Relaxed point defects in GaAlN2 (Pna21)

Each is one defect in a periodic cell, named by the atoms that it adds and removes. Nearby atoms may have rearranged, and its site needn't be the most stable one. Unless it was free, the lattice is the bulk crystal's, which may come from another functional.

One Al vacancy (Al31Ga32N64, net moment 3 μB), relaxed in r2SCAN+rVV10:
127
Lattice="0 6.2724 -10.1677 0 0 -20.3354 -10.8715 -12.5447 10.1677" pbc="T T T"
Ga -0.462 5.484 -27.963
N -0.48 5.453 -26.008
Ga -2.26 2.355 -25.426
N -2.239 2.322 -23.473
Ga -5.9 -0.782 -22.875
Al -3.161 0.789 -22.877
Al -0.441 2.362 -22.903
Ga -0.45 5.479 -22.89
N -3.148 0.753 -20.987
N -0.516 2.236 -21.038
N -0.569 5.614 -20.981
N -5.912 -0.812 -20.919
Ga -7.696 -3.948 -20.321
Al -4.992 -2.352 -20.338
Al -2.268 -0.781 -20.34
Ga -2.273 2.371 -20.314
N -7.669 -3.963 -18.375
N -5.012 -2.386 -18.448
N -2.293 -0.75 -18.449
N -2.252 2.316 -18.371
Al -8.599 -5.49 -17.789
Al -5.88 -3.922 -17.793
Ga -3.179 -2.354 -17.799
Ga -5.891 -0.782 -17.79
Al -3.17 0.78 -17.793
Al -0.463 2.325 -17.807
Ga -0.47 5.511 -17.812
N -8.576 -5.523 -15.905
N -5.859 -3.887 -15.904
N -3.145 0.749 -15.904
N -0.432 2.378 -15.907
N -3.199 -2.317 -15.844
N -5.913 -0.818 -15.836
N -0.485 5.462 -15.84
Al -10.423 -8.623 -15.265
Al -7.705 -7.057 -15.254
Ga -7.691 -3.919 -15.252
Al -4.987 -2.352 -15.253
Al -2.272 -0.786 -15.257
Ga -4.975 -5.49 -15.248
Ga -2.26 2.351 -15.247
N -10.442 -8.655 -13.373
N -7.728 -7.021 -13.369
N -5.009 -2.386 -13.363
N -2.292 -0.754 -13.371
N -4.954 -5.454 -13.293
N -7.671 -3.954 -13.296
N -2.238 2.316 -13.291
Ga -8.625 -8.629 -12.721
Al -8.599 -5.488 -12.716
Al -5.881 -3.92 -12.712
Ga -3.176 -2.353 -12.711
Ga -5.895 -0.784 -12.71
Al -3.161 0.779 -12.709
Al -0.443 2.35 -12.716
Ga -0.456 5.491 -12.713
N -8.446 -8.598 -10.813
N -8.573 -5.511 -10.824
N -5.862 -3.885 -10.821
N -3.21 -2.32 -10.753
N -5.916 -0.821 -10.753
N -3.149 0.747 -10.818
N -0.422 2.392 -10.824
N -0.476 5.449 -10.755
Ga -10.39 -11.768 -10.152
Al -7.704 -7.025 -10.151
Ga -4.974 -5.485 -10.165
Ga -7.69 -3.912 -10.168
Al -4.996 -2.353 -10.167
Ga -2.254 2.35 -10.171
Al -2.3 -0.801 -10.147
N -7.721 -7.011 -8.272
N -5.011 -2.386 -8.276
N -2.305 -0.752 -8.27
N -10.388 -11.737 -8.207
N -4.957 -5.453 -8.21
N -7.672 -3.953 -8.211
N -2.238 2.316 -8.213
N -10.446 -8.653 -8.096
Ga -8.592 -8.623 -7.646
Al -8.599 -5.484 -7.621
Al -5.883 -3.92 -7.625
Ga -3.182 -2.355 -7.61
Ga -5.896 -0.784 -7.623
Al -3.169 0.787 -7.625
Al -0.448 2.356 -7.63
N -8.624 -8.591 -5.673
N -8.577 -5.522 -5.737
N -5.859 -3.886 -5.736
N -3.199 -2.318 -5.659
N -5.914 -0.819 -5.668
N -3.145 0.75 -5.737
N -0.426 2.388 -5.74
Ga -10.408 -11.763 -5.087
Al -10.424 -8.624 -5.107
Al -7.704 -7.057 -5.087
Ga -4.975 -5.49 -5.08
Ga -7.691 -3.92 -5.086
Al -4.99 -2.352 -5.079
Al -2.272 -0.782 -5.083
N -10.446 -8.658 -3.208
N -7.726 -7.024 -3.197
N -5.012 -2.386 -3.19
N -2.291 -0.748 -3.192
N -10.386 -11.725 -3.137
N -4.954 -5.455 -3.125
N -7.674 -3.96 -3.136
Ga -8.616 -8.627 -2.548
Al -8.6 -5.489 -2.548
Al -5.886 -3.922 -2.542
Ga -3.178 -2.353 -2.54
N -8.575 -5.534 -0.657
N -5.857 -3.894 -0.652
N -8.632 -8.59 -0.589
N -3.198 -2.318 -0.584
Ga -10.387 -11.754 0.012
Al -10.421 -8.623 -0.003
Al -7.705 -7.063 -0.003
Ga -4.978 -5.494 0.003
N -10.444 -8.658 1.887
N -7.727 -7.023 1.888
N -10.387 -11.715 1.958
N -4.957 -5.455 1.958
Ga -8.612 -8.625 2.541
N -8.631 -8.59 4.495
Ga -10.41 -11.762 5.078
N -10.388 -11.725 7.03
